Relaxed structures: R-3m Ge4As2Te7(0001) on Cmcm MgTi2O5(001)

6 cells of Ge4As2Te7(0001) on 5 of MgTi2O5(001), with [10-10] along [310]; the film is strained by +4.6% and −2.9% in the plane and +0.1% along its normal. The learned potential PET-MAD placed the film on the substrate, for up to three pairs of terminations. DFT then relaxed up to 6 Å on each side of the interface, with the rest of the substrate held and the rest of the film rigid, and the same atoms of each slab alone.

The interface (12 As, 24 Ge, 20 Mg, 100 O, 42 Te and 40 Ti atoms), relaxed in r2SCAN+rVV10:
238
Lattice="5.5974 4.8526 0 -7.4632 9.7051 0 0 0 56" pbc="T T F"
O -1.867 4.427 7.083
O 1.865 4.427 7.083
O -3.732 9.279 7.083
O -0.001 9.279 7.083
O -1.867 14.132 7.083
O 1.866 1.772 7.562
O -3.731 6.624 7.562
O 0 6.624 7.562
O 3.732 6.624 7.562
O -1.866 11.477 7.562
Ti -0.002 1.22 7.732
Ti -1.867 6.073 7.732
Ti 1.864 6.073 7.732
Ti -3.733 10.925 7.732
Ti -0.002 10.925 7.732
Ti -1.867 3.481 8.745
Ti 1.864 3.481 8.745
Ti -3.733 8.333 8.745
Ti -0.001 8.333 8.745
Ti -1.867 13.186 8.745
O 0 3.031 8.823
O -5.598 7.883 8.823
O -1.866 7.883 8.823
O 1.866 7.883 8.823
O -3.732 12.736 8.823
O -0.001 0.427 9.37
O -1.867 5.279 9.37
O 1.864 5.279 9.37
O -3.733 10.132 9.37
O -0.001 10.132 9.37
Mg 0 1.929 10.729
O -1.865 2.743 10.677
O 1.866 2.743 10.677
Mg -1.866 6.782 10.729
Mg 1.865 6.782 10.729
O -3.731 7.596 10.677
O 0 7.596 10.677
Mg -3.732 11.634 10.729
Mg 0 11.634 10.729
O -1.866 12.448 10.677
O 0 0.456 12.053
O -1.866 5.309 12.053
O 1.866 5.309 12.053
O -3.732 10.161 12.053
O 0 10.161 12.053
Ti -1.866 3.56 12.519
Ti 1.866 3.56 12.519
Ti -3.732 8.412 12.519
Ti 0 8.412 12.519
Ti -1.866 13.265 12.519
O 0 3.044 12.563
O -5.597 7.897 12.563
O -1.866 7.897 12.563
O 1.866 7.897 12.563
O -3.732 12.749 12.563
O 1.866 1.808 13.808
O -3.732 6.661 13.808
O 0 6.661 13.808
O 3.732 6.661 13.808
O -1.866 11.513 13.808
Ti 0 1.293 13.852
Ti -1.866 6.145 13.852
Ti 1.866 6.145 13.852
Ti -3.732 10.998 13.852
Ti 0 10.998 13.852
O -1.866 4.396 14.318
O 1.866 4.397 14.318
O -3.732 9.249 14.318
O 0 9.249 14.318
O -1.866 14.102 14.318
O 0 2.116 15.677
Mg -1.866 2.945 15.677
Mg 1.866 2.945 15.677
O -1.866 6.969 15.677
O 1.866 6.969 15.677
Mg -3.732 7.798 15.677
Mg 0 7.798 15.677
O -3.732 11.821 15.677
O 0 11.821 15.677
Mg -1.866 12.65 15.677
O -1.866 4.396 17.037
O 1.866 4.397 17.037
O -3.732 9.249 17.037
O 0 9.249 17.037
O -1.866 14.102 17.037
Ti 0 1.293 17.503
O 1.866 1.808 17.547
Ti -1.866 6.145 17.503
Ti 1.866 6.145 17.503
O -3.732 6.661 17.547
O 0 6.661 17.547
O 3.732 6.661 17.547
Ti -3.732 10.998 17.503
Ti 0 10.998 17.503
O -1.866 11.513 17.547
O 0 3.044 18.792
Ti -1.866 3.56 18.836
Ti 1.866 3.56 18.836
O -5.597 7.897 18.792
O -1.866 7.897 18.792
O 1.866 7.897 18.792
Ti -3.732 8.412 18.836
Ti 0 8.412 18.836
O -3.732 12.749 18.792
Ti -1.866 13.265 18.836
O 0 0.456 19.302
O -1.866 5.309 19.302
O 1.866 5.309 19.302
O -3.732 10.161 19.302
O 0 10.161 19.302
Mg 0.001 1.902 20.677
O -1.864 2.74 20.663
O 1.866 2.742 20.664
Mg -1.865 6.751 20.678
Mg 1.868 6.754 20.676
O -3.732 7.596 20.666
O 0.001 7.593 20.664
Mg -3.733 11.604 20.68
Mg 0 11.603 20.68
O -1.866 12.449 20.666
O 0.005 0.447 22.037
O -1.861 5.285 22.024
O 1.881 5.294 22.026
O -3.741 10.146 22.038
O -0.007 10.137 22.028
O 0.004 3.058 22.541
Ti -1.863 3.566 22.474
Ti 1.87 3.573 22.469
O -5.599 7.911 22.537
O -1.867 7.907 22.54
O 1.869 7.905 22.543
Ti -3.734 8.419 22.471
Ti -0.001 8.414 22.472
O -3.731 12.767 22.537
Ti -1.865 13.276 22.466
O 1.867 1.788 23.738
O -3.735 6.623 23.708
O 0.005 6.624 23.72
O 3.742 6.634 23.742
O -1.871 11.485 23.713
Ti 0.007 1.309 23.868
Ti -1.867 6.144 23.862
Ti 1.871 6.157 23.863
Ti -3.734 11.008 23.871
Ti -0.005 10.995 23.863
O -1.869 4.396 24.345
O 1.863 4.411 24.339
O 0.001 9.248 24.352
O -3.73 9.262 24.361
O -1.859 14.125 24.351
Mg -3.735 7.666 25.446
Mg -1.858 12.55 25.443
Mg -1.867 2.835 25.491
Mg 1.874 2.866 25.481
Mg -0.005 7.663 25.467
O -0.009 11.908 25.539
O 0.016 2.204 25.602
O -1.87 7.026 25.551
O 1.872 7.017 25.586
O -3.728 11.941 25.557
Te 2.706 4.825 28.1
Te -6.389 10.358 28.085
Te -1.282 4.105 28.23
Te -2.203 11.292 28.342
Te -3.72 7.37 28.434
Te 0.298 8.205 28.386
As -0.808 1.883 29.691
As -4.273 12.432 29.728
As 0.769 5.932 29.759
As -5.888 8.341 29.794
As -3.295 5.103 29.859
As -1.806 9.146 29.924
Te 0.746 3.206 31.611
Te 2.35 7.266 31.642
Te -2.692 13.742 31.636
Te -1.667 6.472 31.7
Te -4.226 9.717 31.701
Te -0.126 10.532 31.741
Ge 1.079 0.984 33.348
Ge -1.408 4.219 33.348
Ge 2.634 5.028 33.348
Ge -3.896 7.454 33.348
Ge 0.146 8.263 33.348
Ge -2.341 11.498 33.348
Te -1.162 1.659 35.15
Te -3.65 4.894 35.15
Te 0.393 5.703 35.15
Te -6.137 8.129 35.15
Te -2.095 8.938 35.15
Te -4.583 12.173 35.15
Ge 0.785 3.422 36.849
Ge 4.827 4.231 36.849
Ge -1.703 6.657 36.849
Ge 2.339 7.466 36.849
Ge -4.191 9.892 36.849
Ge -0.148 10.701 36.849
Te -1.488 4.08 38.637
Te 2.554 4.889 38.637
Te -3.976 7.315 38.637
Te 0.066 8.123 38.637
Te -6.464 10.55 38.637
Te -2.421 11.359 38.637
Ge -1.061 1.812 40.387
Ge 2.982 2.621 40.387
Ge -3.548 5.047 40.387
Ge 0.494 5.856 40.387
Ge -6.036 8.282 40.387
Ge -1.994 9.091 40.387
Te 0.668 3.268 42.123
Te -1.82 6.503 42.123
Te 2.222 7.311 42.123
Te -4.308 9.738 42.123
Te -0.265 10.546 42.123
Te -2.753 13.781 42.123
Ge 1.097 0.996 43.912
Ge -1.391 4.231 43.912
Ge 2.651 5.04 43.912
Ge -3.879 7.466 43.912
Ge 0.164 8.275 43.912
Ge -2.324 11.51 43.912
Te -1.275 1.671 45.577
Te 2.768 2.48 45.577
Te -3.763 4.906 45.577
Te 0.28 5.715 45.577
Te -6.25 8.141 45.577
Te -2.208 8.95 45.577
As 0.642 3.5 47.418
As 4.685 4.309 47.418
As -1.845 6.735 47.418
As 2.197 7.544 47.418
As -4.333 9.97 47.418
As -0.29 10.779 47.418
Te 0.809 0.907 48.943
Te -1.679 4.142 48.943
Te 2.364 4.951 48.943
Te -4.167 7.377 48.943
Te -0.124 8.186 48.943
Te -2.612 11.421 48.943

The strained slab of R-3m Ge4As2Te7(0001) alone (12 As, 24 Ge and 42 Te atoms), relaxed in r2SCAN+rVV10:
78
Lattice="5.5974 4.8526 0 -7.4632 9.7051 0 0 0 34.56" pbc="T T F"
Te -1.281 4.041 6.935
Te 2.76 4.852 6.934
Te -3.77 7.279 6.933
Te 0.274 8.086 6.938
Te -6.256 10.511 6.931
Te -2.216 11.322 6.934
As -0.864 1.864 8.458
As -3.353 5.103 8.457
As 0.688 5.909 8.46
As -5.843 8.336 8.457
As -1.8 9.146 8.459
As -4.288 12.381 8.459
Te 0.782 3.221 10.334
Te -1.706 6.457 10.333
Te 2.337 7.266 10.332
Te -4.194 9.691 10.333
Te -0.15 10.5 10.333
Te -2.639 13.735 10.333
Ge 1.089 0.977 12.004
Ge -1.399 4.212 12.004
Ge 2.644 5.021 12.004
Ge -3.887 7.447 12.004
Ge 0.156 8.256 12.004
Ge -2.332 11.491 12.004
Te -1.153 1.652 13.806
Te -3.64 4.887 13.806
Te 0.402 5.696 13.806
Te -6.128 8.122 13.806
Te -2.086 8.931 13.806
Te -4.573 12.166 13.806
Ge 0.794 3.415 15.505
Ge 4.836 4.224 15.505
Ge -1.694 6.65 15.505
Ge 2.349 7.459 15.505
Ge -4.182 9.885 15.505
Ge -0.139 10.694 15.505
Te -1.479 4.073 17.293
Te 2.563 4.882 17.293
Te -3.967 7.308 17.293
Te 0.076 8.117 17.293
Te -6.455 10.543 17.293
Te -2.412 11.352 17.293
Ge -1.051 1.805 19.043
Ge 2.991 2.614 19.043
Ge -3.539 5.04 19.043
Ge 0.504 5.849 19.043
Ge -6.027 8.275 19.043
Ge -1.984 9.084 19.043
Te 0.677 3.261 20.779
Te -1.811 6.496 20.779
Te 2.232 7.304 20.779
Te -4.299 9.731 20.779
Te -0.256 10.54 20.779
Te -2.744 13.774 20.779
Ge 1.106 0.99 22.568
Ge -1.382 4.225 22.568
Ge 2.661 5.033 22.568
Ge -3.87 7.46 22.568
Ge 0.173 8.268 22.568
Ge -2.315 11.503 22.568
Te -1.265 1.664 24.233
Te 2.777 2.473 24.233
Te -3.753 4.899 24.233
Te 0.289 5.708 24.233
Te -6.241 8.134 24.233
Te -2.198 8.943 24.233
As 0.652 3.493 26.074
As 4.694 4.302 26.074
As -1.836 6.728 26.074
As 2.207 7.537 26.074
As -4.324 9.963 26.074
As -0.281 10.772 26.074
Te 0.818 0.9 27.599
Te -1.67 4.135 27.599
Te 2.373 4.944 27.599
Te -4.158 7.37 27.599
Te -0.115 8.179 27.599
Te -2.603 11.414 27.599

The interface (12 As, 24 Ge, 20 Mg, 100 O, 42 Te and 40 Ti atoms), relaxed in r2SCAN+rVV10:
238
Lattice="5.5974 4.8526 0 -7.4632 9.7051 0 0 0 56" pbc="T T F"
O -1.865 2.626 7.154
O 1.867 2.626 7.154
O -3.73 7.479 7.154
O 0.001 7.479 7.154
O -1.865 12.331 7.154
Mg 0 2.023 7.279
Mg -1.866 6.875 7.279
Mg 1.865 6.875 7.279
Mg -3.732 11.728 7.279
Mg 0 11.728 7.279
O -0.001 0.435 8.37
O -1.867 5.288 8.37
O 1.864 5.288 8.37
O -3.733 10.14 8.37
O -0.001 10.14 8.37
Ti -1.867 3.538 8.849
Ti 1.865 3.538 8.849
Ti -3.733 8.39 8.849
Ti -0.001 8.39 8.849
Ti -1.867 13.243 8.849
O -0.002 3.073 9.005
O -5.599 7.925 9.005
O -1.867 7.925 9.005
O 1.864 7.925 9.005
O -3.733 12.778 9.005
Ti 0.002 1.263 10.248
O 1.865 1.778 10.181
Ti -1.864 6.115 10.248
Ti 1.868 6.115 10.248
O -3.732 6.631 10.181
O -0.001 6.631 10.181
O 3.731 6.631 10.181
Ti -3.729 10.968 10.248
Ti 0.002 10.968 10.248
O -1.867 11.483 10.181
O -1.865 4.399 10.693
O 1.866 4.4 10.693
O -3.731 9.252 10.693
O 0 9.252 10.693
O -1.865 14.105 10.693
O 0 2.116 12.053
Mg -1.866 2.945 12.053
Mg 1.866 2.945 12.053
O -1.866 6.969 12.053
O 1.866 6.969 12.053
Mg -3.732 7.798 12.053
Mg 0 7.798 12.053
O -3.732 11.821 12.053
O 0 11.821 12.053
Mg -1.866 12.65 12.053
O -1.866 4.396 13.413
O 1.866 4.397 13.413
O -3.732 9.249 13.413
O 0 9.249 13.413
O -1.866 14.102 13.413
Ti 0 1.293 13.879
O 1.866 1.808 13.923
Ti -1.866 6.145 13.879
Ti 1.866 6.145 13.879
O -3.732 6.661 13.923
O 0 6.661 13.923
O 3.732 6.661 13.923
Ti -3.732 10.998 13.879
Ti 0 10.998 13.879
O -1.866 11.513 13.923
O 0 3.044 15.168
Ti -1.866 3.56 15.212
Ti 1.866 3.56 15.212
O -5.597 7.897 15.168
O -1.866 7.897 15.168
O 1.866 7.897 15.168
Ti -3.732 8.412 15.212
Ti 0 8.412 15.212
O -3.732 12.749 15.168
Ti -1.866 13.265 15.212
O 0 0.456 15.678
O -1.866 5.309 15.678
O 1.866 5.309 15.678
O -3.732 10.161 15.678
O 0 10.161 15.678
Mg 0 1.907 17.038
O -1.866 2.737 17.038
O 1.866 2.737 17.038
Mg -1.866 6.76 17.038
Mg 1.866 6.76 17.038
O -3.732 7.589 17.038
O 0 7.589 17.038
Mg -3.732 11.613 17.038
Mg 0 11.613 17.038
O -1.866 12.442 17.038
O 0 0.456 18.397
O -1.866 5.309 18.397
O 1.866 5.309 18.397
O -3.732 10.161 18.397
O 0 10.161 18.397
O 0 3.044 18.907
Ti -1.866 3.56 18.863
Ti 1.866 3.56 18.863
O -5.597 7.897 18.907
O -1.866 7.897 18.907
O 1.866 7.897 18.907
Ti -3.732 8.412 18.863
Ti 0 8.412 18.863
O -3.732 12.749 18.907
Ti -1.866 13.265 18.863
Ti 0 1.293 20.196
O 1.866 1.808 20.152
Ti -1.866 6.145 20.196
Ti 1.866 6.145 20.196
O -3.732 6.661 20.152
O 0 6.661 20.152
O 3.732 6.661 20.152
Ti -3.732 10.998 20.196
Ti 0 10.998 20.196
O -1.866 11.513 20.152
O -1.866 4.396 20.662
O 1.866 4.397 20.662
O -3.732 9.249 20.662
O 0 9.249 20.662
O -1.866 14.102 20.662
O -0.002 2.103 22.03
Mg -1.868 2.911 21.983
Mg 1.86 2.924 21.994
O 1.867 6.946 22.03
O -1.863 6.955 22.026
Mg -3.726 7.777 21.989
Mg 0.006 7.763 21.98
O -3.734 11.822 22.027
O 0.001 11.82 22.025
Mg -1.865 12.638 21.997
O -1.864 4.412 23.331
O -3.69 9.294 23.335
O 0.039 9.284 23.314
O 1.852 4.412 23.358
O -1.848 14.136 23.36
O 1.863 1.819 23.889
Ti -1.872 6.211 23.95
O -3.724 6.674 23.873
O 0 6.654 23.876
O 3.725 6.653 23.887
Ti -3.724 11.095 23.947
Ti 0.004 11.093 23.947
O -1.858 11.537 23.88
Ti 0.002 1.357 23.955
Ti 1.86 6.19 23.957
Ti 0.002 8.492 24.941
Ti -1.879 3.615 24.971
Ti 1.863 3.61 25.025
Ti -3.713 8.511 24.983
Ti -1.851 13.343 25.033
O -0.016 3.095 25.132
O -1.848 7.935 25.09
O 1.853 7.928 25.131
O -5.563 7.954 25.087
O -3.717 12.814 25.096
O 0.007 0.446 25.642
O -1.919 5.271 25.614
O 1.865 5.269 25.642
O -0.065 10.146 25.598
O -3.759 10.171 25.614
Te 1.976 2.172 28.11
Te 3.577 6.252 28.137
Te -0.4 5.406 28.238
Te -1.461 12.582 28.181
Te -2.935 8.513 28.284
Te 1.198 9.391 28.301
As -0.003 0.244 29.633
As 1.598 4.298 29.697
As -3.355 10.793 29.67
As -2.391 3.479 29.771
As -4.803 6.719 29.817
As -0.789 7.524 29.818
Te 0.019 2.955 31.627
Te 4.046 3.771 31.602
Te -2.54 6.181 31.61
Te 1.537 6.987 31.624
Te -5.006 9.431 31.612
Te -0.989 10.233 31.613
Ge 2.162 1.964 33.289
Ge -0.326 5.199 33.289
Ge 3.717 6.007 33.289
Ge -2.814 8.434 33.289
Ge 1.229 9.242 33.289
Ge -1.259 12.477 33.289
Te 0.361 0.48 35.09
Te -2.127 3.715 35.09
Te 1.915 4.524 35.09
Te -4.615 6.95 35.09
Te -0.572 7.759 35.09
Te -3.06 10.994 35.09
Ge -0.031 2.761 36.79
Ge 4.012 3.569 36.79
Ge -2.519 5.996 36.79
Ge 1.524 6.804 36.79
Ge -5.006 9.231 36.79
Ge -0.964 10.039 36.79
Te 2.242 2.103 38.578
Te -0.246 5.338 38.578
Te 3.797 6.147 38.578
Te -2.733 8.573 38.578
Te 1.309 9.382 38.578
Te -1.179 12.617 38.578
Ge 0.259 0.326 40.328
Ge -2.228 3.561 40.328
Ge 1.814 4.37 40.328
Ge -4.716 6.796 40.328
Ge -0.673 7.605 40.328
Ge -3.161 10.84 40.328
Te 0.086 2.915 42.064
Te 4.129 3.724 42.064
Te -2.402 6.15 42.064
Te 1.641 6.959 42.064
Te -4.889 9.385 42.064
Te -0.847 10.194 42.064
Ge 2.145 1.951 43.853
Ge -0.343 5.186 43.853
Ge 3.7 5.995 43.853
Ge -2.831 8.421 43.853
Ge 1.212 9.23 43.853
Ge -1.276 12.465 43.853
Te 0.474 0.467 45.518
Te -2.014 3.702 45.518
Te 2.028 4.511 45.518
Te -4.502 6.937 45.518
Te -0.459 7.746 45.518
Te -2.947 10.981 45.518
As 0.111 2.683 47.359
As -2.377 5.918 47.359
As 1.666 6.726 47.359
As -4.864 9.153 47.359
As -0.822 9.961 47.359
As -3.31 13.197 47.359
Te -0.055 5.275 48.884
Te 3.988 6.084 48.884
Te -2.543 8.51 48.884
Te 1.5 9.319 48.884
Te -5.031 11.745 48.884
Te -0.988 12.554 48.884
